Relaxed structures: I4/mmm Pt2Si(100) on Fm-3m TiC(100)

3 cells of Pt2Si(100) on 8 of TiC(100), with [001] along [011]; the film is strained by +3.6% and +2.7% in the plane and −4.1% along its normal. The learned potential PET-MAD placed the film on the substrate, for up to three pairs of terminations. DFT then relaxed up to 6 Å on each side of the interface, with the rest of the substrate held and the rest of the film rigid, and the same atoms of each slab alone.

The strained slab of I4/mmm Pt2Si(100) alone (36 Pt and 18 Si atoms), relaxed in r2SCAN+rVV10:
54
Lattice="6.1178 0 0 0 12.2356 0 0 0 22.4" pbc="T T F"
Si 0.231 3.561 6.458
Si 0.231 7.64 6.458
Si 0.231 11.718 6.458
Pt 1.584 1.522 6.568
Pt 4.996 1.522 6.568
Pt 1.584 5.6 6.568
Pt 4.996 5.6 6.568
Pt 1.584 9.679 6.568
Pt 4.996 9.679 6.568
Si 3.29 1.522 8.278
Si 3.29 5.6 8.278
Si 3.29 9.679 8.278
Pt 1.818 3.561 8.393
Pt 4.761 3.561 8.393
Pt 1.818 7.64 8.393
Pt 4.761 7.64 8.393
Pt 1.818 11.718 8.393
Pt 4.761 11.718 8.393
Pt 1.748 1.522 10.246
Pt 4.832 1.521 10.246
Si 0.23 3.561 10.245
Pt 1.748 5.6 10.246
Pt 4.832 5.6 10.246
Si 0.23 7.639 10.245
Pt 1.748 9.679 10.246
Pt 4.832 9.678 10.246
Si 0.23 11.718 10.245
Si 3.29 1.525 12.146
Pt 1.783 3.561 12.139
Pt 4.796 3.56 12.14
Si 3.29 5.603 12.146
Pt 1.783 7.64 12.139
Pt 4.796 7.639 12.14
Si 3.29 9.682 12.146
Pt 1.783 11.718 12.139
Pt 4.796 11.717 12.14
Pt 1.688 1.521 13.99
Pt 4.89 1.52 13.992
Pt 1.688 5.599 13.99
Pt 4.89 5.599 13.992
Pt 1.688 9.678 13.99
Pt 4.89 9.677 13.992
Si 0.232 3.562 14.121
Si 0.232 7.64 14.121
Si 0.232 11.719 14.121
Pt 1.923 3.559 15.814
Pt 4.659 3.56 15.812
Pt 1.923 7.638 15.814
Pt 4.659 7.638 15.812
Pt 1.923 11.716 15.814
Pt 4.659 11.717 15.812
Si 3.289 1.522 15.885
Si 3.289 5.601 15.885
Si 3.289 9.679 15.885
